Relaxed structures from a DFT study of the reaction OH* + aniline → NHPh* + H2O (surface group's replacement) on hydroxylated wurtzite ZnO(0001), with 5.6 bridging OH per nm²

They can include metastable forms and reference structures, such as a clean host or a free molecule. Learned potentials proposed many of the starting structures, and made any amorphous part.

A slab (C6H17NO53Zn48), relaxed in r2SCAN+rVV10 with the first 54 atoms held:
125
Lattice="11.174 0 0 -5.587 9.677 0 0 0 27.5" pbc="T T F"
H 0.863 1.576 6
H 6.45 1.576 6
H 0.863 4.802 6
H 6.45 4.802 6
H 0.863 8.027 6
H 6.45 8.027 6
O 0.86 1.577 6.964
O 6.447 1.577 6.964
O 3.672 3.197 6.997
O 9.259 3.197 6.997
O 0.86 4.803 6.964
O 6.447 4.803 6.964
O -1.915 6.423 6.997
O 3.672 6.423 6.997
O 0.86 8.028 6.964
O 6.447 8.029 6.964
O -1.915 9.648 6.997
O 3.672 9.648 6.997
Zn 4.475 1.585 7.592
Zn 10.062 1.585 7.592
Zn 1.898 3.19 7.626
Zn 7.486 3.19 7.626
Zn -1.112 4.81 7.592
Zn 4.475 4.81 7.592
Zn -3.688 6.416 7.626
Zn 1.898 6.416 7.626
Zn -1.112 8.036 7.592
Zn 4.475 8.036 7.592
Zn -3.688 9.642 7.626
Zn 1.898 9.642 7.626
O 4.606 1.587 9.586
O 10.193 1.587 9.586
O 1.752 3.179 9.559
O 7.339 3.179 9.559
O -0.981 4.812 9.586
O 4.606 4.812 9.586
O 1.752 6.405 9.559
O 7.339 6.405 9.559
O -0.981 8.038 9.586
O 4.606 8.038 9.586
O -3.836 9.63 9.559
O 1.752 9.63 9.559
Zn 3.638 3.2 10.166
Zn 9.225 3.2 10.166
Zn -1.949 6.425 10.166
Zn 3.638 6.425 10.166
Zn -1.949 9.651 10.166
Zn 3.638 9.651 10.166
Zn 0.864 1.565 10.272
Zn 6.451 1.565 10.272
Zn 0.864 4.791 10.272
Zn 6.451 4.79 10.272
Zn 0.864 8.016 10.272
Zn 6.451 8.016 10.272
O 3.618 3.152 12.113
O 9.225 3.212 12.132
O 3.578 6.381 12.144
O -1.981 9.638 12.136
O 3.604 9.673 12.138
O 0.88 1.561 12.195
O 6.501 1.598 12.219
O 0.898 4.799 12.23
O 6.428 4.777 12.218
O -1.996 6.467 12.186
O 6.409 8.007 12.194
O 0.881 8.033 12.263
Zn 4.589 1.572 12.727
Zn -1.006 4.824 12.681
Zn 4.511 8.023 12.697
Zn 10.175 1.593 12.755
Zn 4.524 4.759 12.771
Zn -1.007 8.09 12.801
Zn 1.815 3.146 12.895
Zn 7.413 3.213 12.914
Zn 7.287 6.405 12.868
Zn -3.83 9.613 12.87
Zn 1.799 9.667 12.939
Zn 1.783 6.409 12.964
O 4.697 1.466 14.644
O -0.991 4.947 14.645
O 4.411 7.997 14.621
O -0.928 1.643 14.687
O 4.451 4.665 14.698
O 1.836 3.111 14.834
O -1.023 8.099 14.824
O -3.878 9.479 14.794
O 7.432 0.053 14.939
O 7.541 3.302 14.886
O 7.265 6.383 14.872
O 1.747 6.381 15.009
Zn -2.031 6.496 14.956
Zn 9.373 0.031 15.311
Zn 3.698 6.335 15.343
Zn 3.561 0.047 15.355
Zn -1.749 3.263 15.362
Zn 0.816 4.664 15.39
Zn 6.463 1.73 15.464
Zn 3.716 2.97 15.528
Zn 6.183 7.998 15.541
Zn 6.237 4.768 15.586
Zn 0.867 8.097 15.589
Zn 0.884 1.49 15.692
O 2.825 1.401 16.718
O 5.512 3.135 16.678
O -0.206 3.427 16.721
O 5.276 6.4 16.692
O 5.327 9.626 16.703
H 8.242 0.078 17.433
N 0.403 8.385 17.466
H 3.077 1.36 17.646
H 5.617 3.009 17.63
H 5.147 6.406 17.644
H -0.308 3.623 17.656
H -0.496 7.995 17.727
H 5.196 9.585 17.654
C 7.46 0.542 18.026
C 0.639 9.53 18.157
H 8.687 2.198 18.578
C 7.72 1.72 18.708
C 5.29 0.428 19.055
H -1.242 9.591 19.215
C 6.769 2.283 19.558
C 5.56 1.605 19.732
H 6.973 3.2 20.095
H 4.814 2.006 20.41

A slab (C6H17NO53Zn48), relaxed in r2SCAN+rVV10 with the first 54 atoms held:
125
Lattice="11.174 0 0 -5.587 9.677 0 0 0 27.5" pbc="T T F"
H 0.863 1.576 6
H 6.45 1.576 6
H 0.863 4.802 6
H 6.45 4.802 6
H 0.863 8.027 6
H 6.45 8.027 6
O 0.86 1.577 6.964
O 6.447 1.577 6.964
O 3.672 3.197 6.997
O 9.259 3.197 6.997
O 0.86 4.803 6.964
O 6.447 4.803 6.964
O -1.915 6.423 6.997
O 3.672 6.423 6.997
O 0.86 8.028 6.964
O 6.447 8.029 6.964
O -1.915 9.648 6.997
O 3.672 9.648 6.997
Zn 4.475 1.585 7.592
Zn 10.062 1.585 7.592
Zn 1.898 3.19 7.626
Zn 7.486 3.19 7.626
Zn -1.112 4.81 7.592
Zn 4.475 4.81 7.592
Zn -3.688 6.416 7.626
Zn 1.898 6.416 7.626
Zn -1.112 8.036 7.592
Zn 4.475 8.036 7.592
Zn -3.688 9.642 7.626
Zn 1.898 9.642 7.626
O 4.606 1.587 9.586
O 10.193 1.587 9.586
O 1.752 3.179 9.559
O 7.339 3.179 9.559
O -0.981 4.812 9.586
O 4.606 4.812 9.586
O 1.752 6.405 9.559
O 7.339 6.405 9.559
O -0.981 8.038 9.586
O 4.606 8.038 9.586
O -3.836 9.63 9.559
O 1.752 9.63 9.559
Zn 3.638 3.2 10.166
Zn 9.225 3.2 10.166
Zn -1.949 6.425 10.166
Zn 3.638 6.425 10.166
Zn -1.949 9.651 10.166
Zn 3.638 9.651 10.166
Zn 0.864 1.565 10.272
Zn 6.451 1.565 10.272
Zn 0.864 4.791 10.272
Zn 6.451 4.79 10.272
Zn 0.864 8.016 10.272
Zn 6.451 8.016 10.272
O 3.584 3.19 12.108
O 9.177 3.226 12.143
O 3.585 6.425 12.118
O -1.991 9.628 12.138
O 3.565 9.662 12.122
O 0.882 1.545 12.221
O 6.488 1.577 12.223
O 0.875 4.768 12.227
O 6.471 4.775 12.217
O -1.979 6.445 12.183
O 0.89 8.027 12.238
O 6.455 8.042 12.219
Zn 4.567 1.583 12.658
Zn 10.139 1.59 12.673
Zn -1.015 4.806 12.739
Zn 4.55 4.802 12.656
Zn 4.537 8.053 12.669
Zn -0.993 8.072 12.771
Zn 1.791 3.15 12.926
Zn 1.774 6.389 12.923
Zn 7.316 6.412 12.878
Zn 7.372 3.176 12.983
Zn -3.793 9.631 12.974
Zn 1.776 9.647 12.976
O 4.557 1.616 14.562
O 10.108 1.614 14.59
O 4.534 4.822 14.571
O 4.492 8.075 14.59
O -0.998 4.893 14.72
O -0.947 8.071 14.759
O 1.837 3.082 14.914
O 1.795 6.306 14.896
O 7.32 6.418 14.887
O 7.395 3.193 14.987
Zn -1.966 6.5 15.007
O -3.765 9.6 14.968
O 1.774 9.658 14.987
Zn 9.282 0.015 15.327
Zn 3.736 3.207 15.297
Zn 3.721 6.434 15.256
Zn 3.731 0.039 15.406
Zn 9.303 3.223 15.361
Zn 0.667 1.535 15.571
Zn 6.234 1.584 15.612
Zn 0.806 4.652 15.56
Zn 6.249 4.81 15.566
Zn 0.892 7.977 15.628
Zn 6.228 8.043 15.57
O -0.306 3.157 16.646
O 5.251 3.322 16.711
O 5.286 6.469 16.662
O 5.265 9.667 16.683
O 5.035 0.366 16.883
H 2.65 5.735 17.195
N 0.622 7.447 17.48
H 10.728 0.05 17.634
H 4.73 0.946 17.585
H -0.293 3.27 17.604
H 5.12 6.523 17.608
H 5.141 3.47 17.654
C 1.839 5.375 17.82
H -0.118 8.018 17.872
C 0.753 6.259 18.099
H 2.865 3.553 18.271
C 2.002 4.172 18.504
C -0.16 5.806 19.096
H -1 6.445 19.348
C 1.087 3.754 19.46
C 0.009 4.603 19.75
H 1.214 2.816 19.985
H -0.713 4.309 20.505

A slab (C6H17NO53Zn48), relaxed in r2SCAN+rVV10 with the first 54 atoms held:
125
Lattice="11.174 0 0 -5.587 9.677 0 0 0 27.5" pbc="T T F"
H 0.863 1.576 6
H 6.45 1.576 6
H 0.863 4.802 6
H 6.45 4.801 6
H 0.863 8.027 6
H 6.45 8.027 6
O 0.86 1.577 6.964
O 6.447 1.577 6.964
O 3.672 3.197 6.997
O 9.259 3.197 6.997
O 0.86 4.803 6.964
O 6.447 4.803 6.964
O -1.915 6.423 6.997
O 3.672 6.423 6.997
O 0.86 8.028 6.964
O 6.447 8.029 6.964
O -1.915 9.648 6.997
O 3.672 9.649 6.997
Zn 4.475 1.585 7.592
Zn 10.062 1.585 7.592
Zn 1.898 3.19 7.625
Zn 7.486 3.19 7.625
Zn -1.112 4.81 7.592
Zn 4.475 4.81 7.592
Zn -3.689 6.416 7.625
Zn 1.899 6.416 7.625
Zn -1.112 8.036 7.592
Zn 4.475 8.036 7.592
Zn -3.689 9.642 7.625
Zn 1.898 9.642 7.625
O 4.606 1.587 9.586
O 10.193 1.587 9.586
O 1.751 3.179 9.559
O 7.339 3.179 9.559
O -0.981 4.812 9.586
O 4.606 4.812 9.586
O 1.752 6.405 9.559
O 7.339 6.405 9.559
O -0.981 8.038 9.586
O 4.606 8.038 9.586
O -3.836 9.63 9.559
O 1.751 9.63 9.559
Zn 3.638 3.2 10.166
Zn 9.225 3.2 10.166
Zn -1.949 6.425 10.166
Zn 3.638 6.425 10.166
Zn -1.949 9.651 10.166
Zn 3.638 9.651 10.166
Zn 0.864 1.565 10.272
Zn 6.451 1.565 10.272
Zn 0.864 4.791 10.272
Zn 6.451 4.79 10.272
Zn 0.864 8.016 10.272
Zn 6.451 8.016 10.272
O 3.577 3.176 12.122
O 9.192 3.224 12.147
O 3.574 6.412 12.117
O -1.999 9.627 12.138
O 3.599 9.655 12.111
O 0.894 1.556 12.219
O 6.472 1.612 12.221
O 0.899 4.788 12.235
O 6.438 4.78 12.217
O -1.983 6.386 12.18
O 0.889 8.05 12.236
O 6.455 8.049 12.215
Zn 4.556 1.578 12.687
Zn 10.158 1.587 12.679
Zn 4.523 4.795 12.698
Zn -1.018 8.037 12.685
Zn 4.537 8.025 12.683
Zn -0.972 4.774 12.782
Zn 7.392 0.011 12.899
Zn 7.3 6.411 12.86
Zn 1.783 3.159 12.965
Zn 7.384 3.207 12.969
Zn 1.781 6.411 12.956
Zn -3.806 9.638 12.982
O 4.549 1.544 14.61
O 10.134 1.584 14.589
O 4.464 4.782 14.618
O 4.483 8.007 14.594
O -1.017 7.97 14.661
O -0.909 4.834 14.783
O 7.426 0.097 14.897
O 1.798 3.077 14.944
O 7.307 6.407 14.858
O 1.747 6.491 14.933
O 7.422 3.258 14.965
Zn -1.992 6.37 14.951
O -3.767 9.587 14.978
Zn 3.696 3.151 15.335
Zn -1.861 9.618 15.348
Zn 3.743 9.648 15.315
Zn 9.326 3.176 15.392
Zn 3.668 6.406 15.37
Zn 0.811 8.174 15.367
Zn 0.664 1.515 15.615
Zn 6.282 1.64 15.559
Zn 6.213 4.807 15.57
Zn 6.218 8.003 15.58
Zn 0.864 4.705 15.74
O 5.291 3.149 16.688
O 5.324 6.389 16.654
O -0.265 9.583 16.664
O 5.283 9.567 16.681
O -0.41 2.96 16.755
H 0.887 7.347 17.414
N 1.773 4.875 17.487
H 5.2 3.158 17.644
H 5.101 6.393 17.593
H -0.35 9.499 17.618
H 5.072 9.473 17.616
H -0.418 3.152 17.695
H 2.155 3.995 17.818
C 1.818 7.239 17.967
C 2.316 5.924 18.15
H 1.994 9.329 18.367
C 2.41 8.344 18.558
C 3.388 5.8 19.075
H 3.766 4.806 19.299
C 3.505 8.2 19.409
C 3.959 6.908 19.681
H 3.953 9.059 19.892
H 4.778 6.762 20.379
